Relaxed structures from a DFT study of Ga in place of Zn at the 180° domain wall on (21-30) in wurtzite ZnO

They can include metastable forms and reference structures, such as a clean host or a free molecule. Learned potentials proposed many of the starting structures, and made any amorphous part.

The defect with the wall at one place (GaO108Zn107, charge +1), relaxed in r2SCAN+rVV10:
216
Lattice="10.3901 0 0 0 8.5351 0 -0.0003 3.0373 28.6637" pbc="T T T"
O 2.838 0.242 0.381
O 8.036 0.241 0.384
Zn 4.865 0.253 0.403
Zn 10.063 0.254 0.4
O 0.242 2.065 0.746
O 5.437 2.064 0.749
Zn 7.464 2.049 0.764
Zn 2.27 2.051 0.761
O 2.837 5.736 1.456
Zn 4.862 5.739 1.478
O 8.034 5.736 1.458
Zn 10.059 5.738 1.477
O 0.264 7.563 1.789
Zn 2.238 7.559 1.787
O 5.459 7.563 1.791
Zn 7.433 7.558 1.788
O 2.861 2.684 2.5
Zn 4.833 2.684 2.502
O 8.057 2.684 2.502
Zn 10.028 2.683 2.5
O 0.265 4.508 2.854
Zn 2.237 4.513 2.851
O 5.46 4.508 2.855
Zn 7.432 4.512 2.851
O 2.86 8.173 3.55
Zn 4.831 8.175 3.56
O 8.055 8.172 3.551
Zn 10.026 8.174 3.559
O 0.263 1.465 3.91
Zn 2.235 1.463 3.914
O 5.458 1.466 3.911
Zn 7.43 1.462 3.914
O 2.861 5.121 4.612
Zn 4.832 5.121 4.618
O 8.056 5.121 4.612
Zn 10.027 5.121 4.618
O 0.264 6.951 4.96
Zn 2.237 6.952 4.959
O 5.459 6.95 4.96
Zn 7.432 6.951 4.959
O 2.861 2.072 5.674
Zn 4.834 2.071 5.674
O 8.057 2.072 5.673
Zn 10.03 2.071 5.674
O 0.263 3.902 6.022
Zn 2.234 3.902 6.015
O 5.458 3.902 6.022
Zn 7.429 3.902 6.014
O 2.86 7.557 6.724
Zn 4.832 7.56 6.719
O 8.056 7.557 6.723
Zn 10.027 7.56 6.72
Zn 2.233 0.848 7.073
O 5.457 0.85 7.083
Zn 7.428 0.848 7.072
O 0.262 0.85 7.084
O 2.861 4.515 7.78
Zn 4.833 4.511 7.781
O 8.057 4.515 7.778
Zn 10.029 4.511 7.782
O 0.263 6.339 8.135
Zn 2.235 6.34 8.133
O 5.458 6.339 8.134
Zn 7.429 6.339 8.131
O 2.86 1.461 8.843
Zn 4.834 1.465 8.845
O 8.057 1.46 8.841
Zn 10.03 1.465 8.846
O 0.239 3.288 9.179
Zn 2.265 3.285 9.157
O 5.434 3.287 9.177
Zn 7.458 3.284 9.152
O 2.837 6.958 9.888
Zn 4.864 6.973 9.871
O 8.035 6.958 9.884
Zn 10.062 6.973 9.873
Zn 2.268 8.771 10.231
O 5.436 8.781 10.25
Zn 7.463 8.769 10.226
O 0.24 8.782 10.253
Zn 0.274 3.91 11.031
O 2.303 3.896 11.035
Zn 5.468 3.91 11.028
O 7.498 3.895 11.029
Zn 2.873 5.704 11.389
O 4.902 5.721 11.396
Zn 8.067 5.703 11.383
O 10.098 5.721 11.402
Zn 0.285 9.393 12.107
O 2.311 9.388 12.106
Zn 5.48 9.394 12.104
O 7.508 9.386 12.101
Zn 2.917 2.674 12.412
O 4.89 2.684 12.441
Zn 8.11 2.673 12.405
O 10.085 2.683 12.446
Zn 0.328 6.341 13.129
Zn 5.524 6.343 13.123
O 7.497 6.339 13.146
O 2.299 6.338 13.154
Zn 2.928 8.167 13.478
O 4.9 8.166 13.507
Zn 8.123 8.166 13.472
O 10.097 8.166 13.515
Zn 0.351 3.294 14.181
O 2.318 3.292 14.204
Zn 5.539 3.296 14.182
O 7.51 3.29 14.194
Zn 2.951 5.116 14.535
Zn 8.136 5.113 14.525
O 4.919 5.123 14.559
O 10.11 5.117 14.573
Zn 0.354 8.787 15.248
Zn 5.55 8.781 15.245
O 2.322 8.777 15.266
O 7.522 8.776 15.258
Zn 2.958 2.07 15.587
O 4.929 2.076 15.611
Zn 8.145 2.07 15.576
O 10.121 2.087 15.622
O 2.335 5.728 16.322
Zn 5.565 5.731 16.296
O 7.544 5.724 16.313
Zn 0.375 5.75 16.281
Zn 2.976 7.56 16.646
Zn 8.155 7.56 16.642
O 4.944 7.557 16.669
O 10.129 7.558 16.676
Zn 0.381 2.659 17.357
O 2.342 2.681 17.375
Zn 5.574 2.68 17.353
O 7.554 2.684 17.363
Zn 2.99 4.499 17.685
O 4.944 4.513 17.728
Zn 8.148 4.507 17.697
O 10.176 4.54 17.809
Zn 0.388 8.183 18.401
O 2.349 8.16 18.424
Zn 5.579 8.167 18.415
O 7.558 8.162 18.424
Zn 2.993 9.99 18.764
O 4.961 9.996 18.772
Zn 8.162 9.996 18.765
O 10.141 9.993 18.782
Ga 0.383 5.124 19.473
O 2.252 5.119 19.47
Zn 5.597 5.121 19.472
O 7.574 5.118 19.469
O 4.95 6.939 19.825
O 10.181 6.858 19.809
Zn 2.996 6.967 19.83
Zn 8.152 6.953 19.828
Zn 0.394 10.595 20.531
O 2.354 10.61 20.522
Zn 5.578 10.608 20.534
O 7.558 10.611 20.528
O 10.179 3.965 20.803
Zn 2.993 3.887 20.894
O 4.947 3.908 20.868
Zn 8.151 3.896 20.888
Zn 0.382 7.573 21.616
O 2.343 7.553 21.573
Zn 5.575 7.56 21.595
O 7.554 7.556 21.575
Zn 2.979 9.385 21.944
O 4.947 9.387 21.929
O 10.133 9.394 21.916
Zn 8.154 9.389 21.953
O 2.338 4.513 22.62
Zn 5.567 4.512 22.65
O 7.545 4.507 22.627
Zn 0.378 4.525 22.67
Zn 2.973 6.34 23.005
O 4.941 6.339 22.983
Zn 8.15 6.339 23.011
O 10.125 6.342 22.976
Zn 0.359 9.991 23.712
O 2.328 9.992 23.683
Zn 5.549 9.994 23.714
O 7.523 9.991 23.694
Zn 2.957 3.285 24.048
O 4.925 3.292 24.032
O 10.116 3.29 24.012
Zn 8.142 3.283 24.057
O 2.316 6.942 24.739
O 7.513 6.942 24.747
Zn 0.347 6.95 24.766
Zn 5.541 6.95 24.767
Zn 2.942 8.769 25.111
O 4.91 8.774 25.099
Zn 8.135 8.768 25.118
O 10.106 8.774 25.093
Zn 0.329 3.894 25.813
O 2.3 3.898 25.783
Zn 5.525 3.898 25.821
O 7.498 3.899 25.792
O 10.094 5.722 26.144
Zn 2.926 5.721 26.173
O 4.897 5.725 26.151
Zn 8.121 5.721 26.178
Zn 0.318 9.388 26.886
O 2.291 9.379 26.854
Zn 5.511 9.389 26.888
O 7.486 9.378 26.859
Zn 2.881 11.205 27.188
O 4.908 11.211 27.192
Zn 8.075 11.203 27.193
O 10.103 11.21 27.186
O 2.305 6.342 27.901
O 7.501 6.34 27.906
Zn 0.277 6.357 27.909
Zn 5.471 6.358 27.913
Zn 2.872 8.153 28.266
O 4.901 8.166 28.266
Zn 8.066 8.152 28.27
O 10.096 8.165 28.263

The defect with the wall at one place (GaO108Zn107, charge +1), relaxed in r2SCAN+rVV10:
216
Lattice="10.3901 0 0 0 8.5351 0 -0.0003 3.0373 28.6637" pbc="T T T"
O 2.884 0.242 0.395
O 8.08 0.243 0.4
Zn 4.914 0.258 0.394
Zn 10.109 0.257 0.397
Zn 2.316 2.05 0.749
O 0.285 2.068 0.768
O 5.481 2.068 0.762
Zn 7.51 2.051 0.755
O 2.876 5.735 1.466
Zn 4.904 5.742 1.47
O 8.072 5.736 1.472
Zn 10.099 5.741 1.473
O 0.298 7.566 1.811
Zn 2.273 7.556 1.771
O 5.493 7.567 1.807
Zn 7.467 7.557 1.777
O 2.887 2.686 2.511
Zn 4.86 2.691 2.489
O 8.085 2.685 2.52
Zn 10.056 2.688 2.495
Zn 2.261 4.513 2.838
Zn 7.457 4.514 2.845
O 0.288 4.513 2.88
O 5.485 4.513 2.873
Zn 4.846 8.179 3.549
Zn 10.035 8.177 3.548
O 2.876 8.173 3.559
O 8.067 8.174 3.569
O 0.276 1.464 3.939
Zn 2.249 1.461 3.892
O 5.466 1.471 3.925
Zn 7.435 1.464 3.902
O 2.865 5.123 4.623
Zn 4.836 5.128 4.611
O 8.064 5.124 4.632
Zn 10.033 5.133 4.615
Zn 2.243 6.952 4.942
O 0.266 6.969 4.987
O 5.458 6.958 4.977
Zn 7.428 6.952 4.953
Zn 10.013 2.096 5.648
O 2.843 2.071 5.679
Zn 4.822 2.078 5.662
O 8.052 2.075 5.689
O 0.259 3.904 6.042
Zn 2.234 3.908 6.009
O 5.444 3.904 6.035
Zn 7.412 3.907 6.013
Zn 10.008 7.541 6.723
O 2.835 7.567 6.729
Zn 4.815 7.563 6.719
O 8.047 7.563 6.741
Zn 7.399 0.846 7.053
Zn 2.239 0.854 7.064
O 5.444 0.86 7.094
O 0.212 0.887 7.176
O 2.831 4.51 7.791
Zn 4.81 4.514 7.781
O 8.04 4.507 7.791
Zn 10.001 4.53 7.767
O 0.249 6.34 8.148
Zn 2.228 6.344 8.132
O 5.428 6.344 8.138
Zn 7.396 6.337 8.13
O 2.814 1.465 8.836
Zn 4.792 1.468 8.838
O 8.137 1.466 8.838
Ga 10.005 1.47 8.839
O 0.208 3.205 9.175
Zn 2.235 3.3 9.195
O 5.439 3.286 9.191
Zn 7.394 3.312 9.197
Zn 9.996 6.942 9.897
O 2.831 6.959 9.895
Zn 4.81 6.955 9.901
O 8.036 6.957 9.888
O 0.21 8.847 10.17
O 5.441 8.791 10.235
Zn 2.238 8.779 10.256
Zn 7.395 8.768 10.263
O 2.834 3.903 10.943
O 8.046 3.901 10.94
Zn 4.814 3.908 10.961
Zn 10.006 3.92 10.982
O 0.255 5.741 11.283
Zn 2.234 5.736 11.32
O 5.441 5.735 11.296
Zn 7.41 5.732 11.311
O 2.842 9.39 11.995
Zn 4.821 9.394 12.017
O 8.05 9.395 11.987
Zn 10.01 9.407 12.037
O 0.263 2.689 12.343
Zn 2.238 2.687 12.378
O 5.447 2.687 12.351
Zn 7.415 2.687 12.372
O 2.864 6.338 13.062
Zn 4.838 6.342 13.082
O 8.059 6.34 13.05
Zn 10.028 6.338 13.079
O 0.271 8.172 13.381
Zn 2.245 8.166 13.425
O 5.462 8.175 13.4
Zn 7.43 8.168 13.415
O 2.873 3.29 14.115
Zn 4.845 3.297 14.135
O 8.069 3.289 14.106
Zn 10.039 3.297 14.133
O 0.279 5.122 14.461
Zn 2.25 5.115 14.486
O 5.475 5.122 14.467
Zn 7.444 5.117 14.479
O 2.887 8.781 15.16
Zn 4.86 8.781 15.189
O 8.084 8.78 15.151
Zn 10.056 8.777 15.181
O 0.291 2.069 15.512
Zn 2.263 2.069 15.546
O 5.487 2.073 15.519
Zn 7.458 2.069 15.541
O 2.898 5.726 16.227
O 8.092 5.727 16.221
Zn 4.872 5.736 16.256
Zn 10.066 5.735 16.254
Zn 2.309 7.55 16.561
O 0.281 7.558 16.554
O 5.476 7.558 16.56
Zn 7.503 7.552 16.556
O 2.882 2.688 17.274
Zn 4.912 2.706 17.281
O 8.078 2.689 17.269
Zn 10.107 2.705 17.276
O 0.287 4.513 17.631
Zn 2.318 4.5 17.638
O 5.483 4.514 17.634
Zn 7.512 4.501 17.634
Zn 0.32 8.174 18.431
O 2.347 8.161 18.415
Zn 5.518 8.175 18.435
O 7.545 8.162 18.411
Zn 2.919 9.968 18.796
O 4.946 9.985 18.78
Zn 8.114 9.971 18.793
O 10.142 9.986 18.777
Zn 0.324 5.124 19.508
O 2.349 5.121 19.489
Zn 5.521 5.125 19.51
O 7.546 5.121 19.487
Zn 2.95 6.943 19.819
O 4.924 6.949 19.822
Zn 8.145 6.944 19.818
O 10.119 6.949 19.82
Zn 0.355 10.604 20.531
O 2.327 10.604 20.532
Zn 5.551 10.604 20.533
O 7.523 10.604 20.531
Zn 2.952 3.897 20.882
O 4.924 3.894 20.886
Zn 8.147 3.898 20.882
O 10.119 3.894 20.885
Zn 0.358 7.56 21.59
O 2.328 7.558 21.581
Zn 5.553 7.561 21.591
O 7.524 7.558 21.581
Zn 2.954 9.383 21.945
O 4.925 9.386 21.941
Zn 8.149 9.383 21.945
O 10.12 9.386 21.941
Zn 0.357 4.506 22.649
O 2.327 4.506 22.643
Zn 5.552 4.506 22.649
O 7.522 4.506 22.643
Zn 2.951 6.336 22.989
O 4.924 6.336 22.991
Zn 8.146 6.337 22.99
O 10.12 6.336 22.991
Zn 0.353 9.992 23.704
O 2.326 9.992 23.704
Zn 5.549 9.992 23.705
O 7.522 9.992 23.704
Zn 2.954 3.287 24.044
Zn 8.149 3.287 24.045
O 4.925 3.287 24.052
O 10.12 3.287 24.052
Zn 5.551 6.945 24.75
Zn 0.356 6.945 24.75
O 2.328 6.941 24.753
O 7.523 6.942 24.754
Zn 2.956 8.767 25.102
O 4.926 8.771 25.113
Zn 8.151 8.768 25.104
O 10.121 8.77 25.114
Zn 0.354 3.896 25.813
O 2.326 3.899 25.808
Zn 5.55 3.896 25.812
O 7.522 3.899 25.81
Zn 2.953 5.724 26.161
O 4.925 5.724 26.164
Zn 8.148 5.724 26.163
O 10.12 5.724 26.165
Zn 0.353 9.385 26.876
O 2.326 9.38 26.871
Zn 5.549 9.385 26.875
O 7.522 9.38 26.873
Zn 2.924 11.203 27.182
O 4.949 11.207 27.207
Zn 8.118 11.204 27.186
O 10.144 11.208 27.209
O 2.347 6.342 27.914
O 7.546 6.343 27.918
Zn 0.319 6.358 27.904
Zn 5.518 6.359 27.901
Zn 2.919 8.153 28.256
O 4.947 8.166 28.28
Zn 8.114 8.155 28.261
O 10.142 8.166 28.283

The defect with the wall at one place (GaO108Zn107, charge +1), relaxed in r2SCAN+rVV10:
216
Lattice="10.3901 0 0 0 8.5351 0 -0.0003 3.0373 28.6637" pbc="T T T"
O 2.862 0.244 0.389
O 8.058 0.244 0.389
Zn 4.89 0.254 0.396
Zn 10.087 0.254 0.396
O 0.265 2.065 0.753
Zn 2.293 2.053 0.756
O 5.46 2.065 0.753
Zn 7.488 2.052 0.756
O 2.861 5.738 1.462
Zn 4.887 5.741 1.472
O 8.057 5.738 1.462
Zn 10.084 5.74 1.472
O 0.287 7.565 1.797
Zn 2.261 7.56 1.782
O 5.482 7.565 1.796
Zn 7.456 7.56 1.781
O 2.882 2.686 2.506
Zn 4.854 2.686 2.494
O 8.078 2.686 2.505
Zn 10.049 2.685 2.495
Zn 2.258 4.514 2.845
Zn 7.453 4.514 2.843
O 0.285 4.51 2.862
O 5.48 4.511 2.86
O 2.879 8.175 3.557
Zn 4.849 8.178 3.552
O 8.075 8.175 3.555
Zn 10.045 8.176 3.554
O 0.282 1.468 3.917
Zn 2.253 1.465 3.907
O 5.476 1.468 3.916
Zn 7.448 1.464 3.905
O 2.878 5.122 4.619
Zn 4.849 5.123 4.612
O 8.074 5.122 4.616
Zn 10.044 5.121 4.614
Zn 7.449 6.952 4.949
O 0.28 6.951 4.967
Zn 2.253 6.952 4.952
O 5.476 6.953 4.964
O 2.876 2.075 5.679
Zn 4.849 2.075 5.667
O 8.072 2.074 5.675
Zn 10.044 2.074 5.668
O 0.277 3.904 6.034
Zn 2.248 3.904 6.01
O 5.471 3.905 6.028
Zn 7.442 3.903 6.005
O 2.873 7.557 6.729
Zn 4.844 7.562 6.711
O 8.07 7.557 6.725
Zn 10.041 7.56 6.714
Zn 2.247 0.848 7.066
Zn 7.436 0.846 7.058
O 0.276 0.851 7.09
O 5.466 0.853 7.088
O 2.87 4.515 7.788
Zn 4.843 4.514 7.778
O 8.07 4.516 7.779
Zn 10.04 4.515 7.782
O 0.275 6.343 8.146
Zn 2.247 6.342 8.129
O 5.467 6.342 8.136
Zn 7.438 6.339 8.119
O 2.869 1.46 8.85
Zn 4.844 1.468 8.84
O 8.066 1.459 8.835
Zn 10.036 1.465 8.835
Zn 7.467 3.28 9.136
O 0.242 3.287 9.197
Zn 2.272 3.282 9.15
O 5.446 3.29 9.182
O 2.849 6.96 9.892
Zn 4.88 6.982 9.866
O 8.044 6.956 9.882
Zn 10.066 6.985 9.869
Zn 2.276 8.768 10.227
Zn 7.473 8.768 10.212
O 0.241 8.797 10.268
O 5.449 8.789 10.256
Zn 0.292 3.933 11.02
O 2.31 3.893 11.042
Zn 5.495 3.913 11.025
O 7.535 3.885 11.024
Zn 2.905 5.7 11.381
O 4.931 5.722 11.392
Zn 8.072 5.706 11.375
O 10.105 5.725 11.405
Zn 0.302 9.377 12.116
O 2.318 9.388 12.112
Zn 5.51 9.397 12.107
O 7.55 9.388 12.091
Zn 2.951 2.661 12.388
O 4.909 2.689 12.446
Zn 8.113 2.672 12.404
O 10.142 2.717 12.534
O 2.317 6.331 13.143
Zn 5.544 6.342 13.126
O 7.523 6.332 13.144
Zn 0.356 6.359 13.112
Zn 2.96 8.16 13.479
O 4.928 8.167 13.499
Zn 8.127 8.164 13.482
O 10.106 8.16 13.515
Ga 0.362 3.3 14.197
O 2.228 3.29 14.189
Zn 5.573 3.298 14.193
O 7.549 3.288 14.185
O 10.158 5.032 14.529
Zn 2.971 5.133 14.548
O 4.925 5.114 14.543
Zn 8.131 5.121 14.545
O 2.333 8.779 15.243
Zn 0.375 8.768 15.259
Zn 5.559 8.78 15.26
O 7.536 8.781 15.251
O 10.158 2.137 15.524
Zn 2.973 2.057 15.612
O 4.929 2.081 15.587
Zn 8.129 2.068 15.604
Zn 0.366 5.744 16.334
O 2.327 5.724 16.293
Zn 5.559 5.73 16.311
O 7.539 5.726 16.293
O 10.118 7.564 16.639
Zn 2.964 7.555 16.663
O 4.933 7.557 16.651
Zn 8.14 7.559 16.672
O 2.327 2.683 17.341
O 7.535 2.676 17.349
Zn 0.367 2.695 17.391
Zn 5.556 2.682 17.37
Zn 2.963 4.511 17.722
O 4.932 4.51 17.703
Zn 8.14 4.51 17.728
O 10.115 4.512 17.696
Zn 0.355 8.162 18.43
O 2.323 8.165 18.403
Zn 5.545 8.165 18.431
O 7.517 8.163 18.414
O 10.112 9.994 18.737
Zn 2.951 9.993 18.774
O 4.921 9.998 18.756
Zn 8.136 9.99 18.783
Zn 0.347 5.119 19.485
O 2.317 5.117 19.458
Zn 5.541 5.119 19.486
O 7.513 5.117 19.467
Zn 2.942 6.946 19.833
O 4.912 6.946 19.819
Zn 8.135 6.945 19.841
O 10.108 6.946 19.813
Zn 0.34 10.599 20.532
O 2.311 10.602 20.513
Zn 5.535 10.603 20.539
O 7.509 10.602 20.522
Zn 2.937 3.896 20.885
O 4.908 3.896 20.871
Zn 8.132 3.896 20.89
O 10.104 3.893 20.865
Zn 0.337 7.554 21.594
O 2.308 7.555 21.576
Zn 5.531 7.556 21.596
O 7.504 7.555 21.582
Zn 2.932 9.385 21.942
O 4.904 9.385 21.93
Zn 8.127 9.383 21.948
O 10.1 9.383 21.924
Zn 0.334 4.503 22.642
O 2.305 4.506 22.629
Zn 5.529 4.506 22.646
O 7.501 4.507 22.633
Zn 2.931 6.335 22.997
O 4.902 6.334 22.987
Zn 8.126 6.334 23.001
O 10.098 6.332 22.984
Zn 0.331 9.991 23.703
O 2.304 9.992 23.691
Zn 5.525 9.992 23.706
O 7.499 9.992 23.696
Zn 2.931 3.287 24.045
O 4.901 3.287 24.041
Zn 8.126 3.286 24.048
O 10.097 3.286 24.038
O 2.303 6.942 24.747
O 7.498 6.942 24.75
Zn 0.332 6.944 24.754
Zn 5.527 6.945 24.756
Zn 2.93 8.769 25.105
O 4.901 8.771 25.103
Zn 8.126 8.768 25.108
O 10.097 8.77 25.1
Zn 0.328 3.895 25.811
O 2.3 3.899 25.797
Zn 5.522 3.896 25.813
O 7.495 3.899 25.799
Zn 2.927 5.724 26.167
O 4.898 5.723 26.157
Zn 8.122 5.723 26.169
O 10.094 5.723 26.155
Zn 0.325 9.385 26.876
O 2.299 9.381 26.862
Zn 5.52 9.386 26.877
O 7.495 9.381 26.864
Zn 2.893 11.205 27.187
O 4.919 11.207 27.197
Zn 8.089 11.205 27.188
O 10.115 11.207 27.196
O 2.322 6.345 27.909
O 7.517 6.345 27.91
Zn 0.293 6.357 27.904
Zn 5.488 6.357 27.905
Zn 2.89 8.156 28.262
O 4.919 8.166 28.27
Zn 8.086 8.156 28.262
O 10.115 8.166 28.27

The defect with the wall at one place (GaO108Zn107, charge +1), relaxed in r2SCAN+rVV10:
216
Lattice="10.3901 0 0 0 8.5351 0 -0.0003 3.0373 28.6637" pbc="T T T"
O 2.864 0.244 0.389
O 8.06 0.244 0.39
Zn 4.893 0.253 0.397
Zn 10.089 0.253 0.397
O 0.267 2.065 0.751
Zn 2.296 2.053 0.755
O 5.462 2.064 0.751
Zn 7.491 2.053 0.755
O 2.864 5.738 1.464
Zn 4.891 5.74 1.473
O 8.06 5.738 1.464
Zn 10.087 5.739 1.473
O 0.29 7.564 1.798
Zn 2.264 7.56 1.783
O 5.485 7.564 1.797
Zn 7.459 7.559 1.783
O 2.886 2.688 2.503
Zn 4.857 2.687 2.492
O 8.081 2.688 2.503
Zn 10.053 2.686 2.492
Zn 2.262 4.515 2.849
Zn 7.457 4.514 2.848
O 0.289 4.511 2.864
O 5.484 4.511 2.863
O 2.883 8.174 3.558
Zn 4.854 8.176 3.554
O 8.079 8.174 3.557
Zn 10.049 8.175 3.555
O 0.286 1.468 3.912
Zn 2.257 1.465 3.903
O 5.481 1.468 3.911
Zn 7.452 1.465 3.902
O 2.883 5.123 4.622
Zn 4.854 5.124 4.615
O 8.079 5.122 4.622
Zn 10.05 5.122 4.617
O 0.285 6.953 4.97
Zn 2.259 6.953 4.955
O 5.481 6.954 4.968
Zn 7.454 6.952 4.953
O 2.881 2.077 5.673
Zn 4.853 2.076 5.66
O 8.078 2.076 5.67
Zn 10.049 2.075 5.661
O 0.284 3.903 6.036
Zn 2.256 3.904 6.017
O 5.479 3.903 6.031
Zn 7.451 3.903 6.015
O 2.88 7.561 6.732
Zn 4.853 7.561 6.719
O 8.076 7.559 6.73
Zn 10.048 7.559 6.721
O 0.282 0.855 7.083
Zn 2.253 0.855 7.061
O 5.474 0.857 7.081
Zn 7.444 0.852 7.055
O 2.876 4.511 7.794
Zn 4.848 4.515 7.774
O 8.075 4.509 7.792
Zn 10.045 4.516 7.779
Zn 2.25 6.34 8.12
O 5.471 6.341 8.144
Zn 7.441 6.335 8.114
O 0.279 6.343 8.151
O 2.875 1.467 8.841
Zn 4.848 1.464 8.829
O 8.07 1.466 8.831
Zn 10.039 1.466 8.824
O 0.279 3.288 9.212
Zn 2.252 3.291 9.185
O 5.472 3.292 9.201
Zn 7.441 3.286 9.178
O 8.073 6.942 9.895
O 2.873 6.953 9.904
Zn 4.849 6.957 9.897
Zn 10.044 6.964 9.897
Zn 2.272 8.775 10.207
O 5.449 8.779 10.236
Zn 7.47 8.764 10.191
O 0.241 8.793 10.251
Zn 4.875 3.934 10.925
O 8.069 3.898 10.945
Zn 10.073 3.946 10.919
O 2.846 3.91 10.954
O 0.252 5.742 11.317
Zn 2.285 5.726 11.28
O 5.459 5.735 11.306
Zn 7.481 5.717 11.271
Zn 0.286 9.384 12.094
O 2.306 9.38 12.098
Zn 5.494 9.396 12.082
O 7.536 9.381 12.074
Zn 2.909 2.638 12.427
Zn 8.048 2.655 12.427
O 4.919 2.674 12.457
O 10.149 2.707 12.535
O 7.548 6.329 13.148
O 2.322 6.334 13.16
Zn 5.51 6.347 13.161
Zn 0.307 6.367 13.159
Zn 2.949 8.154 13.469
O 4.92 8.171 13.49
Zn 8.114 8.159 13.47
O 10.094 8.173 13.508
Ga 0.349 3.297 14.186
O 2.218 3.291 14.192
Zn 5.556 3.295 14.187
O 7.534 3.287 14.191
O 10.146 5.028 14.533
Zn 2.96 5.136 14.544
O 4.915 5.111 14.548
Zn 8.117 5.121 14.542
O 2.326 8.783 15.237
O 7.528 8.783 15.243
Zn 0.368 8.776 15.253
Zn 5.551 8.785 15.253
O 10.151 2.142 15.526
Zn 2.967 2.055 15.619
O 4.921 2.083 15.592
Zn 8.125 2.065 15.608
Zn 0.362 5.744 16.34
O 2.321 5.722 16.295
Zn 5.554 5.731 16.317
O 7.532 5.724 16.295
O 4.927 7.559 16.644
O 10.113 7.565 16.631
Zn 2.957 7.556 16.655
Zn 8.133 7.559 16.663
O 2.321 2.684 17.344
Zn 0.361 2.696 17.391
Zn 5.552 2.682 17.372
O 7.531 2.677 17.35
Zn 2.959 4.511 17.724
O 4.927 4.51 17.706
Zn 8.135 4.51 17.729
O 10.11 4.513 17.699
Zn 0.35 8.162 18.424
O 2.319 8.165 18.398
Zn 5.54 8.165 18.426
O 7.513 8.163 18.408
O 10.108 9.994 18.737
Zn 2.947 9.992 18.774
O 4.917 9.997 18.757
Zn 8.132 9.988 18.783
Zn 0.344 5.119 19.487
O 2.313 5.117 19.461
Zn 5.537 5.12 19.488
O 7.509 5.117 19.468
Zn 2.938 6.947 19.83
O 4.91 6.948 19.816
Zn 8.132 6.946 19.837
O 10.105 6.947 19.81
Zn 0.337 10.598 20.531
O 2.308 10.601 20.513
Zn 5.533 10.602 20.539
O 7.506 10.602 20.522
Zn 2.934 3.895 20.885
O 4.906 3.895 20.872
Zn 8.129 3.895 20.891
O 10.102 3.892 20.865
Zn 0.335 7.554 21.591
O 2.307 7.555 21.574
Zn 5.529 7.556 21.593
O 7.502 7.555 21.579
Zn 2.931 9.384 21.942
O 4.903 9.384 21.931
Zn 8.126 9.383 21.948
O 10.099 9.383 21.924
Zn 0.333 4.503 22.643
O 2.304 4.506 22.63
Zn 5.527 4.506 22.646
O 7.5 4.506 22.634
Zn 2.93 6.335 22.995
O 4.902 6.334 22.985
Zn 8.125 6.334 22.999
O 10.097 6.332 22.982
Zn 0.33 9.99 23.703
O 2.303 9.992 23.692
Zn 5.525 9.992 23.707
O 7.498 9.992 23.696
Zn 2.93 3.286 24.046
O 4.901 3.287 24.041
Zn 8.126 3.286 24.049
O 10.096 3.286 24.038
O 2.303 6.942 24.745
O 7.499 6.942 24.748
Zn 0.332 6.944 24.752
Zn 5.527 6.945 24.754
Zn 2.931 8.769 25.105
O 4.901 8.771 25.104
Zn 8.126 8.768 25.108
O 10.097 8.77 25.101
Zn 0.328 3.894 25.811
O 2.301 3.899 25.798
Zn 5.523 3.895 25.813
O 7.496 3.899 25.8
Zn 2.928 5.724 26.166
O 4.899 5.723 26.155
Zn 8.123 5.724 26.167
O 10.095 5.722 26.154
Zn 0.327 9.384 26.876
O 2.301 9.38 26.863
Zn 5.522 9.385 26.878
O 7.496 9.38 26.865
Zn 2.895 11.205 27.187
O 4.921 11.207 27.197
Zn 8.09 11.205 27.189
O 10.116 11.206 27.196
O 2.323 6.346 27.907
O 7.519 6.346 27.908
Zn 0.295 6.357 27.903
Zn 5.49 6.357 27.904
Zn 2.893 8.156 28.263
O 4.921 8.165 28.271
Zn 8.088 8.156 28.264
O 10.117 8.165 28.271
